Relaxed point defects in NaCuHfSe3 (Pnma)

Each is one defect in a periodic cell, named by the atoms that it adds and removes. Nearby atoms may have rearranged, and its site needn't be the most stable one. Unless it was free, the lattice is the bulk crystal's, which may come from another functional.

Cu in place of one Se atom (Cu13Hf12Na12Se35, charge +1), loosely relaxed in r2SCAN:
72
Lattice="0 0 -10.2714 0 -11.4845 0 -13.5839 0 0" pbc="T T T"
Na -3.81 -10.532 -9.82
Na -3.761 -6.7 -9.788
Na -3.761 -2.87 -9.788
Se -1.409 -8.681 -9.611
Se -1.417 -4.786 -9.621
Se -1.411 -0.888 -9.61
Cu -6.696 -8.613 -9.326
Cu -6.701 -4.786 -9.33
Cu -6.699 -0.963 -9.327
Se -8.217 -10.528 -9.017
Se -8.219 -6.698 -9.01
Se -8.224 -2.874 -9.009
Hf -13.296 -10.535 -8.729
Hf -13.468 -6.704 -8.473
Hf -13.467 -2.876 -8.472
Se -11.749 -8.606 -7.773
Se -11.746 -0.974 -7.775
Se -11.785 -4.791 -7.744
Se -4.944 -8.618 -7.638
Se -4.951 -4.785 -7.647
Se -4.948 -0.956 -7.638
Hf -6.671 -10.533 -6.936
Hf -6.666 -6.702 -6.935
Hf -6.668 -2.879 -6.936
Cu -1.333 -10.518 -6.538
Se -1.466 -6.754 -6.396
Se -1.464 -2.809 -6.396
Cu -13.505 -8.606 -6.098
Cu -13.558 -4.778 -6.084
Cu -13.507 -0.947 -6.102
Se -8.184 -8.619 -5.768
Se -8.186 -4.79 -5.768
Se -8.185 -0.961 -5.767
Na -10.494 -10.529 -5.644
Na -10.468 -6.698 -5.577
Na -10.469 -2.879 -5.578
Na -3.161 -4.783 -4.763
Na -3.173 -8.559 -4.594
Na -3.174 -1.002 -4.601
Se -5.421 -10.526 -4.459
Se -5.438 -6.693 -4.456
Se -5.438 -2.875 -4.459
Cu -0.192 -10.526 -4.363
Cu -0.146 -6.677 -4.234
Cu -0.141 -2.885 -4.237
Se -12.243 -8.636 -3.967
Se -12.237 -0.927 -3.967
Se -12.199 -4.783 -3.933
Hf -6.949 -8.611 -3.289
Hf -6.955 -4.784 -3.282
Hf -6.95 -0.958 -3.289
Se -8.651 -10.529 -2.591
Se -1.865 -10.524 -2.601
Se -8.662 -6.706 -2.585
Se -8.664 -2.87 -2.585
Se -1.883 -6.683 -2.54
Se -1.882 -2.876 -2.544
Hf -0.179 -8.578 -1.877
Hf -0.179 -0.983 -1.885
Hf -0.15 -4.779 -1.836
Se -5.387 -8.61 -1.219
Se -5.388 -4.787 -1.215
Se -5.388 -0.966 -1.221
Cu -6.904 -10.53 -0.907
Cu -6.911 -6.7 -0.903
Cu -6.914 -2.875 -0.902
Se -12.136 -10.527 -0.777
Se -12.224 -6.712 -0.681
Se -12.227 -2.857 -0.676
Na -9.811 -8.586 -0.427
Na -9.868 -4.787 -0.437
Na -9.815 -0.984 -0.429

Cu in place of one Se atom (Cu13Hf12Na12Se35, charge +3), loosely relaxed in r2SCAN:
72
Lattice="0 0 -10.2714 0 -11.4845 0 -13.5839 0 0" pbc="T T T"
Na -3.792 -10.528 -9.751
Se -1.281 -8.7 -9.696
Na -3.798 -6.706 -9.733
Se -1.397 -4.777 -9.677
Na -3.8 -2.861 -9.735
Se -1.282 -0.871 -9.708
Cu -6.68 -4.783 -9.278
Cu -6.714 -8.602 -9.242
Cu -6.714 -0.966 -9.243
Se -8.24 -10.526 -8.909
Se -8.209 -6.675 -8.926
Se -8.209 -2.889 -8.926
Hf -13.448 -6.67 -8.503
Hf -13.442 -2.893 -8.501
Hf -13.56 -10.528 -8.249
Se -11.767 -8.642 -7.813
Se -11.729 -4.788 -7.817
Se -11.762 -0.926 -7.817
Se -4.924 -8.618 -7.597
Se -4.923 -4.782 -7.6
Se -4.928 -0.949 -7.598
Hf -6.624 -10.529 -6.855
Hf -6.638 -6.695 -6.873
Hf -6.639 -2.879 -6.873
Se -1.417 -6.742 -6.434
Se -1.41 -2.831 -6.433
Na -10.252 -10.529 -6.179
Se -1.351 -10.531 -6.204
Cu -13.492 -4.788 -6.169
Cu -13.41 -8.584 -5.981
Cu -13.404 -0.984 -5.983
Se -8.166 -8.604 -5.704
Na -10.398 -6.673 -5.701
Se -8.155 -4.786 -5.705
Na -10.398 -2.897 -5.701
Se -8.164 -0.97 -5.701
Na -3.26 -4.783 -5.024
Na -3.261 -8.612 -4.828
Na -3.262 -0.959 -4.832
Se -5.459 -10.524 -4.359
Se -5.432 -6.7 -4.383
Se -5.435 -2.864 -4.384
Cu -0.188 -6.552 -4.314
Cu -0.18 -3.022 -4.31
Cu -13.451 -10.531 -4.063
Se -12.142 -4.789 -3.967
Se -12.097 -8.495 -3.833
Se -12.1 -1.078 -3.829
Cu -11.014 -10.528 -3.166
Hf -6.959 -8.558 -3.237
Hf -6.959 -4.782 -3.209
Hf -6.959 -1.002 -3.236
Se -1.925 -6.609 -2.638
Se -1.923 -2.964 -2.637
Se -8.745 -10.528 -2.506
Se -1.727 -10.532 -2.525
Se -8.678 -6.69 -2.518
Se -8.676 -2.881 -2.519
Hf -0.332 -8.393 -1.939
Hf -0.062 -4.797 -1.851
Hf -0.329 -1.176 -1.937
Se -5.382 -4.786 -1.153
Se -5.441 -8.637 -1.146
Se -5.443 -0.935 -1.147
Cu -6.968 -10.528 -0.785
Cu -6.917 -6.69 -0.842
Cu -6.918 -2.883 -0.84
Se -12.2 -6.757 -0.705
Se -12.209 -2.825 -0.71
Na -9.812 -4.783 -0.376
Na -9.694 -8.515 -0.316
Na -9.699 -1.054 -0.318

Cu in place of one Se atom (Cu13Hf12Na12Se35, charge +2, atomic moments summing to 0.5 μB), loosely relaxed in r2SCAN:
72
Lattice="0 0 -10.2714 0 -11.4845 0 -13.5839 0 0" pbc="T T T"
Na -3.77 -10.527 -9.783
Na -3.767 -6.71 -9.759
Na -3.768 -2.858 -9.759
Se -1.273 -8.686 -9.712
Se -1.368 -4.782 -9.695
Se -1.27 -0.883 -9.714
Cu -6.725 -8.615 -9.262
Cu -6.681 -4.784 -9.277
Cu -6.725 -0.953 -9.262
Se -8.255 -10.525 -8.928
Se -8.211 -6.68 -8.937
Se -8.212 -2.886 -8.937
Hf -13.423 -6.684 -8.518
Hf -13.416 -2.887 -8.518
Hf -13.516 -10.526 -8.341
Se -11.732 -8.653 -7.84
Se -11.706 -4.789 -7.822
Se -11.728 -0.919 -7.842
Se -4.937 -8.622 -7.61
Se -4.924 -4.784 -7.597
Se -4.937 -0.945 -7.611
Hf -6.657 -10.531 -6.876
Hf -6.642 -6.702 -6.881
Hf -6.643 -2.874 -6.88
Se -1.384 -6.736 -6.433
Se -1.373 -2.84 -6.436
Se -1.365 -10.531 -6.308
Cu -13.461 -4.791 -6.157
Cu -13.412 -8.607 -6.06
Cu -13.406 -0.964 -6.061
Na -10.411 -10.528 -5.804
Se -8.19 -8.605 -5.725
Na -10.413 -6.67 -5.741
Se -8.157 -4.787 -5.714
Na -10.413 -2.904 -5.733
Se -8.192 -0.968 -5.722
Na -3.206 -4.781 -4.902
Na -3.221 -8.609 -4.724
Na -3.221 -0.962 -4.733
Se -5.5 -10.524 -4.371
Se -5.449 -6.711 -4.381
Se -5.452 -2.854 -4.381
Cu -0.09 -6.628 -4.308
Cu -0.078 -2.941 -4.309
Cu -13.522 -10.53 -4.192
Se -12.104 -4.787 -3.979
Se -12.042 -8.547 -3.934
Se -12.041 -1.02 -3.928
Hf -7.019 -8.579 -3.237
Hf -6.964 -4.781 -3.219
Hf -7.021 -0.981 -3.235
Se -1.751 -10.528 -2.59
Se -1.805 -6.681 -2.621
Se -1.801 -2.892 -2.628
Cu -11.436 -10.52 -2.55
Se -8.845 -10.529 -2.515
Se -8.691 -6.681 -2.522
Se -8.691 -2.89 -2.522
Hf -0.159 -8.533 -1.93
Hf -0.049 -4.792 -1.877
Hf -0.164 -1.044 -1.93
Se -5.469 -8.647 -1.165
Se -5.388 -4.786 -1.159
Se -5.471 -0.924 -1.166
Cu -7.042 -10.526 -0.852
Cu -6.926 -6.691 -0.852
Cu -6.927 -2.879 -0.85
Se -12.154 -6.741 -0.715
Se -12.154 -2.838 -0.72
Na -9.822 -4.785 -0.372
Na -9.807 -8.556 -0.284
Na -9.808 -1.014 -0.284

Cu in place of one Hf atom (Cu13Hf11Na12Se36, charge -3), loosely relaxed in r2SCAN:
72
Lattice="0 0 -10.2714 0 -11.4845 0 -13.5839 0 0" pbc="T T T"
Na -3.569 -6.676 -9.867
Na -3.573 -2.92 -9.885
Na -3.479 -10.531 -9.754
Se -1.424 -8.547 -9.668
Se -1.446 -1.043 -9.686
Se -1.341 -4.798 -9.648
Cu -6.686 -8.616 -9.345
Cu -6.686 -4.789 -9.344
Cu -6.683 -0.961 -9.343
Se -8.205 -10.53 -9.027
Se -8.208 -6.7 -9.032
Se -8.207 -2.874 -9.031
Hf -13.417 -6.818 -8.474
Hf -13.436 -2.752 -8.479
Cu -13.428 -10.426 -8.405
Se -11.768 -4.781 -7.793
Se -4.954 -8.615 -7.661
Se -11.66 -8.528 -7.724
Se -4.952 -4.787 -7.661
Se -11.707 -1.01 -7.739
Se -4.952 -0.957 -7.659
Hf -6.661 -10.531 -6.936
Hf -6.659 -6.712 -6.944
Hf -6.658 -2.87 -6.942
Se -1.38 -10.525 -6.378
Se -1.412 -6.693 -6.398
Se -1.422 -2.891 -6.395
Cu -13.46 -8.584 -6.056
Cu -13.478 -4.791 -6.087
Cu -13.482 -0.989 -6.058
Na -10.747 -10.529 -5.782
Se -8.185 -8.618 -5.772
Se -8.191 -4.792 -5.784
Se -8.193 -0.959 -5.781
Na -10.647 -6.693 -5.704
Na -10.654 -2.859 -5.736
Na -2.918 -8.666 -4.772
Na -2.918 -0.904 -4.772
Na -2.969 -4.793 -4.689
Se -5.392 -10.526 -4.464
Se -5.39 -6.704 -4.471
Se -5.386 -2.871 -4.468
Cu -0.135 -10.528 -4.249
Cu -0.076 -6.696 -4.234
Cu -0.08 -2.883 -4.239
Se -12.151 -8.618 -3.873
Se -12.144 -4.785 -3.903
Se -12.158 -0.958 -3.877
Hf -6.921 -8.618 -3.298
Hf -6.923 -4.785 -3.311
Hf -6.924 -0.953 -3.298
Se -8.628 -10.53 -2.577
Se -8.622 -6.704 -2.585
Se -1.842 -6.706 -2.579
Se -8.625 -2.878 -2.581
Se -1.845 -2.882 -2.586
Se -1.866 -10.532 -2.535
Hf -0.133 -8.66 -1.786
Hf -0.17 -4.787 -1.834
Hf -0.137 -0.924 -1.775
Se -5.357 -8.623 -1.222
Se -5.36 -4.791 -1.229
Se -5.357 -0.959 -1.221
Cu -6.881 -10.531 -0.914
Cu -6.879 -6.708 -0.917
Cu -6.878 -2.872 -0.916
Se -12.183 -6.701 -0.689
Se -12.19 -2.888 -0.692
Se -12.26 -10.536 -0.607
Na -9.974 -4.793 -0.364
Na -10.05 -8.653 -0.289
Na -10.051 -0.936 -0.29

Cu in place of one Hf atom (Cu13Hf11Na12Se36, charge -1, atomic moments summing to 1.6 μB), loosely relaxed in r2SCAN:
72
Lattice="0 0 -10.2714 0 -11.4845 0 -13.5839 0 0" pbc="T T T"
Na -3.701 -2.955 -9.864
Na -3.597 -10.53 -9.784
Na -3.629 -6.735 -9.809
Se -1.563 -1.096 -9.728
Se -1.321 -8.644 -9.596
Se -1.369 -4.837 -9.641
Cu -6.688 -8.618 -9.33
Cu -6.688 -4.79 -9.332
Cu -6.683 -0.961 -9.332
Se -8.205 -10.533 -9.01
Se -8.205 -6.699 -9.015
Se -8.21 -2.871 -9.017
Hf -13.52 -2.759 -8.556
Cu -13.322 -10.345 -8.55
Hf -13.321 -6.766 -8.487
Se -11.77 -4.686 -7.783
Se -11.866 -0.857 -7.813
Se -11.581 -8.46 -7.705
Se -4.945 -8.616 -7.646
Se -4.95 -4.788 -7.644
Se -4.95 -0.957 -7.64
Hf -6.66 -10.533 -6.932
Hf -6.659 -6.708 -6.935
Hf -6.658 -2.871 -6.937
Se -1.211 -10.495 -6.468
Se -1.362 -6.727 -6.383
Se -1.449 -2.891 -6.378
Cu -13.485 -4.787 -6.067
Cu -13.37 -8.545 -6.03
Cu -13.498 -1.036 -6.019
Na -10.589 -10.524 -5.799
Se -8.174 -4.785 -5.765
Na -10.573 -2.815 -5.75
Se -8.186 -0.959 -5.762
Se -8.158 -8.62 -5.75
Na -10.508 -6.657 -5.65
Na -3.039 -8.658 -4.795
Na -3.042 -0.912 -4.792
Na -3.084 -4.804 -4.688
Se -5.414 -10.535 -4.462
Se -5.406 -6.706 -4.458
Se -5.416 -2.865 -4.465
Cu -0.071 -10.541 -4.307
Cu -0.062 -6.714 -4.21
Cu -0.085 -2.903 -4.239
Se -12.131 -8.638 -3.861
Se -12.155 -4.793 -3.911
Se -12.172 -0.97 -3.876
Hf -6.926 -8.621 -3.276
Hf -6.93 -4.784 -3.289
Hf -6.936 -0.957 -3.276
Se -8.639 -10.53 -2.569
Se -1.853 -10.518 -2.618
Se -8.627 -6.707 -2.575
Se -1.851 -6.74 -2.562
Se -8.637 -2.877 -2.572
Se -1.862 -2.911 -2.6
Hf -0.154 -8.65 -1.781
Hf -0.18 -4.803 -1.825
Hf -0.221 -0.958 -1.768
Se -5.357 -8.627 -1.21
Se -5.368 -4.802 -1.219
Se -5.371 -0.961 -1.212
Cu -6.889 -10.532 -0.9
Cu -6.882 -6.716 -0.901
Cu -6.885 -2.88 -0.905
Se -12.169 -6.699 -0.708
Se -12.224 -2.886 -0.709
Se -12.271 -10.55 -0.607
Na -9.908 -4.787 -0.393
Na -9.969 -8.646 -0.298
Na -9.974 -0.942 -0.337

Cu in place of one Hf atom (Cu13Hf11Na12Se36, charge -2, atomic moments summing to 0.8 μB), loosely relaxed in r2SCAN:
72
Lattice="0 0 -10.2714 0 -11.4845 0 -13.5839 0 0" pbc="T T T"
Na -3.657 -2.956 -9.878
Na -3.534 -10.537 -9.762
Na -3.584 -6.735 -9.823
Se -1.369 -4.828 -9.659
Se -1.535 -1.096 -9.732
Se -1.33 -8.623 -9.621
Cu -6.69 -8.618 -9.328
Cu -6.688 -4.789 -9.329
Cu -6.683 -0.962 -9.33
Se -8.208 -10.533 -9.012
Se -8.206 -6.698 -9.014
Se -8.209 -2.871 -9.014
Cu -13.326 -10.333 -8.505
Hf -13.359 -6.769 -8.477
Hf -13.526 -2.758 -8.528
Se -11.76 -4.689 -7.793
Se -11.847 -0.879 -7.801
Se -11.59 -8.466 -7.719
Se -4.952 -8.618 -7.645
Se -4.956 -4.786 -7.643
Se -4.958 -0.957 -7.636
Hf -6.666 -10.533 -6.927
Hf -6.661 -6.709 -6.932
Hf -6.661 -2.871 -6.931
Se -1.267 -10.503 -6.444
Se -1.377 -6.705 -6.405
Se -1.45 -2.903 -6.397
Cu -13.387 -8.552 -6.057
Cu -13.472 -4.789 -6.09
Cu -13.508 -1.018 -6.036
Na -10.678 -10.522 -5.773
Se -8.178 -4.788 -5.758
Na -10.634 -2.805 -5.751
Se -8.189 -0.959 -5.755
Se -8.164 -8.619 -5.746
Na -10.572 -6.659 -5.654
Na -2.959 -8.664 -4.816
Na -2.966 -0.901 -4.828
Na -3.019 -4.811 -4.717
Se -5.407 -10.534 -4.46
Se -5.405 -6.702 -4.46
Se -5.411 -2.868 -4.461
Cu -0.102 -10.554 -4.282
Cu -0.065 -6.72 -4.22
Cu -0.092 -2.9 -4.247
Se -12.12 -8.633 -3.873
Se -12.149 -4.789 -3.917
Se -12.162 -0.973 -3.871
Hf -6.922 -8.62 -3.274
Hf -6.925 -4.785 -3.288
Hf -6.931 -0.958 -3.274
Se -8.632 -10.531 -2.567
Se -1.86 -10.524 -2.596
Se -8.62 -6.703 -2.575
Se -1.847 -6.727 -2.575
Se -8.629 -2.88 -2.571
Se -1.862 -2.912 -2.608
Hf -0.13 -8.65 -1.815
Hf -0.164 -4.799 -1.845
Hf -0.187 -0.958 -1.785
Se -5.355 -8.628 -1.204
Se -5.365 -4.801 -1.215
Se -5.368 -0.961 -1.209
Cu -6.886 -10.532 -0.898
Cu -6.88 -6.715 -0.898
Cu -6.883 -2.879 -0.903
Se -12.175 -6.702 -0.695
Se -12.217 -2.889 -0.688
Se -12.265 -10.552 -0.606
Na -9.952 -4.787 -0.367
Na -10.021 -8.646 -0.267
Na -10.019 -0.952 -0.302

Hf in place of one Se atom (Cu12Hf13Na12Se35, charge +2), loosely relaxed in r2SCAN:
72
Lattice="0 0 -10.2714 0 -11.4845 0 -13.5839 0 0" pbc="T T T"
Na -3.685 -6.667 -9.939
Na -3.686 -2.914 -9.936
Se -1.456 -8.718 -9.45
Se -1.401 -4.788 -9.475
Cu -6.482 -8.639 -9.378
Cu -6.582 -4.791 -9.376
Cu -6.484 -0.943 -9.381
Se -1.462 -0.854 -9.449
Se -8.018 -10.533 -9.082
Se -8.047 -6.747 -9.057
Se -8.05 -2.835 -9.058
Hf -13.133 -10.527 -8.623
Hf -13.482 -6.701 -8.314
Hf -13.481 -2.87 -8.31
Se -4.68 -8.698 -7.68
Se -4.811 -4.791 -7.71
Se -4.686 -0.883 -7.684
Hf -2.377 -10.535 -7.635
Se -11.804 -4.788 -7.595
Se -11.783 -0.991 -7.55
Se -11.784 -8.585 -7.549
Hf -6.537 -10.537 -6.965
Hf -6.505 -6.688 -6.978
Hf -6.511 -2.906 -6.977
Cu -0.354 -9.213 -6.212
Se -1.465 -6.866 -6.244
Se -1.464 -2.699 -6.245
Cu -0.362 -0.346 -6.203
Se -8.078 -8.619 -5.889
Cu -13.576 -4.783 -5.938
Se -8.076 -4.795 -5.903
Se -8.079 -0.966 -5.891
Na -10.455 -10.526 -5.502
Na -10.449 -6.702 -5.45
Na -10.447 -2.871 -5.448
Na -3.064 -4.785 -4.63
Se -5.323 -10.531 -4.496
Se -5.356 -6.694 -4.504
Se -5.357 -2.884 -4.502
Na -3.106 -8.542 -4.305
Na -3.11 -1.031 -4.301
Cu -0.312 -10.519 -4.152
Cu -0.201 -6.645 -4.113
Cu -0.192 -2.925 -4.119
Se -12.379 -0.927 -3.957
Se -12.378 -8.636 -3.945
Se -12.22 -4.786 -3.795
Hf -6.927 -8.61 -3.394
Hf -6.912 -4.788 -3.368
Hf -6.928 -0.966 -3.395
Se -8.607 -10.534 -2.65
Se -8.635 -6.705 -2.656
Se -8.636 -2.879 -2.658
Se -1.887 -10.527 -2.407
Se -1.88 -6.686 -2.36
Se -1.876 -2.883 -2.366
Hf -0.124 -8.607 -1.776
Hf -0.119 -0.959 -1.786
Hf -0.153 -4.785 -1.695
Se -5.353 -8.558 -1.334
Se -5.338 -4.792 -1.316
Se -5.352 -1.027 -1.337
Cu -6.809 -10.535 -1.015
Cu -6.877 -6.662 -0.982
Cu -6.878 -2.918 -0.983
Se -12.089 -10.528 -0.794
Se -12.234 -6.734 -0.532
Na -9.828 -4.789 -0.453
Se -12.247 -2.836 -0.532
Na -9.793 -8.592 -0.402
Na -9.795 -0.984 -0.4
Na -3.737 -10.533 -0.289

Hf in place of one Se atom (Cu12Hf13Na12Se35, charge +4), relaxed in r2SCAN:
72
Lattice="0 0 -10.2714 0 -11.4845 0 -13.5839 0 0" pbc="T T T"
Na -3.718 -6.661 -9.934
Na -3.717 -2.921 -9.938
Se -1.449 -8.813 -9.393
Cu -6.478 -8.644 -9.369
Cu -6.563 -4.788 -9.365
Se -1.421 -4.788 -9.446
Cu -6.48 -0.931 -9.37
Se -1.454 -0.76 -9.389
Se -8.013 -10.529 -9.073
Se -8.031 -2.832 -9.052
Se -8.03 -6.746 -9.05
Hf -12.997 -10.533 -8.711
Hf -13.48 -6.657 -8.289
Hf -13.48 -2.921 -8.291
Hf -2.631 -10.534 -7.663
Se -4.656 -8.724 -7.675
Se -4.805 -4.789 -7.686
Se -4.657 -0.852 -7.679
Se -11.809 -8.59 -7.564
Se -11.811 -4.791 -7.555
Se -11.8 -0.99 -7.571
Hf -6.532 -6.648 -6.954
Hf -6.538 -2.944 -6.954
Hf -6.589 -10.536 -6.929
Cu -0.481 -9.251 -6.343
Cu -0.467 -0.319 -6.333
Se -1.481 -6.895 -6.242
Se -1.474 -2.682 -6.244
Se -8.078 -8.608 -5.886
Se -8.101 -4.794 -5.892
Cu -0.001 -4.786 -5.906
Se -8.078 -0.975 -5.885
Na -10.402 -10.529 -5.446
Na -10.404 -6.707 -5.35
Na -10.399 -2.876 -5.352
Na -3.106 -4.786 -4.651
Se -5.324 -10.529 -4.487
Se -5.363 -6.694 -4.501
Se -5.365 -2.879 -4.502
Na -3.151 -8.527 -4.255
Na -3.155 -1.048 -4.251
Cu -0.219 -10.519 -4.223
Cu -0.228 -6.647 -4.116
Cu -0.22 -2.921 -4.116
Se -12.361 -8.614 -3.992
Se -12.361 -0.946 -4.005
Se -12.242 -4.788 -3.782
Hf -6.927 -8.607 -3.38
Hf -6.904 -4.786 -3.352
Hf -6.929 -0.967 -3.38
Se -8.606 -10.532 -2.652
Se -8.636 -6.701 -2.655
Se -8.638 -2.881 -2.655
Se -1.799 -10.529 -2.472
Se -1.876 -6.696 -2.327
Se -1.871 -2.869 -2.329
Hf -0.086 -0.995 -1.853
Hf -0.093 -8.572 -1.844
Hf -0.145 -4.783 -1.673
Se -5.361 -8.546 -1.32
Se -5.331 -4.791 -1.31
Se -5.363 -1.034 -1.322
Cu -6.81 -10.531 -1.012
Cu -6.878 -6.647 -0.979
Cu -6.878 -2.931 -0.982
Se -12.007 -10.532 -0.808
Na -3.705 -10.53 -0.457
Se -12.252 -6.751 -0.505
Na -9.777 -4.794 -0.46
Se -12.252 -2.822 -0.505
Na -9.715 -8.561 -0.444
Na -9.713 -1.013 -0.441

Hf in place of one Se atom (Cu12Hf13Na12Se35, charge +3, atomic moments summing to 0.7 μB), loosely relaxed in r2SCAN:
72
Lattice="0 0 -10.2714 0 -11.4845 0 -13.5839 0 0" pbc="T T T"
Na -3.707 -6.668 -9.934
Na -3.706 -2.917 -9.938
Se -1.412 -4.79 -9.457
Se -1.465 -8.747 -9.445
Cu -6.478 -8.643 -9.37
Cu -6.569 -4.788 -9.373
Cu -6.479 -0.933 -9.372
Se -1.471 -0.83 -9.446
Se -8.019 -10.53 -9.076
Se -8.033 -6.746 -9.053
Se -8.036 -2.832 -9.056
Hf -13.108 -10.533 -8.641
Hf -13.481 -6.685 -8.302
Hf -13.48 -2.894 -8.303
Hf -2.496 -10.537 -7.657
Se -4.669 -8.718 -7.674
Se -4.804 -4.79 -7.698
Se -4.671 -0.861 -7.676
Se -11.801 -8.595 -7.558
Se -11.812 -4.79 -7.574
Se -11.797 -0.987 -7.562
Hf -6.511 -6.671 -6.969
Hf -6.518 -2.921 -6.968
Hf -6.569 -10.537 -6.946
Cu -0.415 -9.228 -6.26
Se -1.472 -6.885 -6.243
Se -1.468 -2.688 -6.245
Cu -0.411 -0.338 -6.25
Se -8.079 -8.609 -5.889
Se -8.081 -4.794 -5.9
Cu 0 -4.785 -5.92
Se -8.08 -0.973 -5.89
Na -10.438 -10.528 -5.47
Na -10.421 -6.704 -5.394
Na -10.423 -2.873 -5.397
Na -3.09 -4.785 -4.642
Se -5.335 -10.53 -4.489
Se -5.359 -6.696 -4.503
Se -5.36 -2.878 -4.503
Na -3.13 -8.546 -4.295
Na -3.134 -1.026 -4.292
Cu -0.226 -10.519 -4.174
Cu -0.212 -6.65 -4.116
Cu -0.203 -2.918 -4.119
Se -12.352 -8.616 -3.959
Se -12.352 -0.945 -3.972
Se -12.233 -4.787 -3.79
Hf -6.93 -8.609 -3.387
Hf -6.906 -4.786 -3.363
Hf -6.931 -0.965 -3.387
Se -8.614 -10.533 -2.653
Se -8.636 -6.7 -2.656
Se -8.638 -2.882 -2.657
Se -1.834 -10.528 -2.451
Se -1.872 -2.878 -2.352
Se -1.877 -6.689 -2.347
Hf -0.109 -8.586 -1.81
Hf -0.103 -0.981 -1.82
Hf -0.148 -4.783 -1.683
Se -5.362 -8.553 -1.327
Se -5.331 -4.791 -1.317
Se -5.361 -1.027 -1.329
Cu -6.816 -10.532 -1.012
Cu -6.876 -6.651 -0.982
Cu -6.877 -2.925 -0.984
Se -12.066 -10.53 -0.774
Se -12.24 -6.743 -0.517
Na -9.804 -4.794 -0.456
Se -12.245 -2.828 -0.518
Na -3.707 -10.531 -0.389
Na -9.75 -8.587 -0.423
Na -9.75 -0.986 -0.419

Hf in place of one Se atom (Cu12Hf13Na12Se35, charge +1, atomic moments summing to 0.6 μB), loosely relaxed in r2SCAN:
72
Lattice="0 0 -10.2714 0 -11.4845 0 -13.5839 0 0" pbc="T T T"
Na -3.694 -6.662 -9.93
Na -3.695 -2.92 -9.925
Se -1.4 -4.787 -9.474
Se -1.457 -8.707 -9.45
Cu -6.48 -8.638 -9.384
Cu -6.581 -4.79 -9.38
Cu -6.481 -0.943 -9.384
Se -1.464 -0.865 -9.437
Se -8.009 -10.531 -9.075
Se -8.045 -6.746 -9.062
Se -8.049 -2.834 -9.063
Hf -13.165 -10.526 -8.605
Hf -13.483 -6.705 -8.316
Hf -13.481 -2.857 -8.31
Se -4.68 -8.678 -7.685
Se -4.816 -4.787 -7.713
Se -4.682 -0.9 -7.684
Hf -2.481 -10.519 -7.621
Se -11.779 -8.593 -7.551
Se -11.804 -4.787 -7.592
Se -11.77 -0.985 -7.561
Hf -6.51 -10.527 -6.954
Hf -6.506 -6.695 -6.97
Hf -6.511 -2.891 -6.97
Cu -0.367 -9.22 -6.219
Se -1.458 -6.87 -6.241
Se -1.455 -2.698 -6.24
Cu -0.374 -0.341 -6.221
Se -8.099 -8.622 -5.882
Cu -13.573 -4.786 -5.935
Se -8.084 -4.795 -5.898
Se -8.095 -0.961 -5.884
Na -10.448 -10.531 -5.495
Na -10.443 -6.702 -5.452
Na -10.441 -2.868 -5.455
Na -3.065 -4.786 -4.646
Se -5.326 -10.53 -4.493
Se -5.346 -6.699 -4.506
Se -5.35 -2.879 -4.505
Na -3.096 -8.573 -4.337
Na -3.101 -1.001 -4.333
Cu -0.308 -10.525 -4.159
Cu -0.195 -6.651 -4.109
Cu -0.186 -2.926 -4.114
Se -12.371 -8.641 -3.931
Se -12.372 -0.929 -3.941
Se -12.218 -4.79 -3.79
Hf -6.933 -8.619 -3.413
Hf -6.911 -4.791 -3.383
Hf -6.933 -0.96 -3.413
Se -8.635 -6.704 -2.656
Se -8.636 -2.881 -2.658
Se -8.617 -10.535 -2.643
Se -1.879 -10.53 -2.405
Se -1.878 -6.689 -2.361
Se -1.876 -2.882 -2.368
Hf -0.123 -8.611 -1.761
Hf -0.118 -0.963 -1.77
Hf -0.154 -4.785 -1.687
Se -5.353 -8.561 -1.343
Se -5.334 -4.791 -1.325
Se -5.353 -1.024 -1.344
Cu -6.814 -10.535 -1.014
Cu -6.873 -6.66 -0.987
Cu -6.876 -2.919 -0.987
Se -12.089 -10.533 -0.765
Se -12.224 -6.731 -0.53
Na -9.815 -4.791 -0.455
Se -12.232 -2.842 -0.526
Na -9.777 -8.597 -0.402
Na -9.779 -0.981 -0.399
Na -3.732 -10.534 -0.292
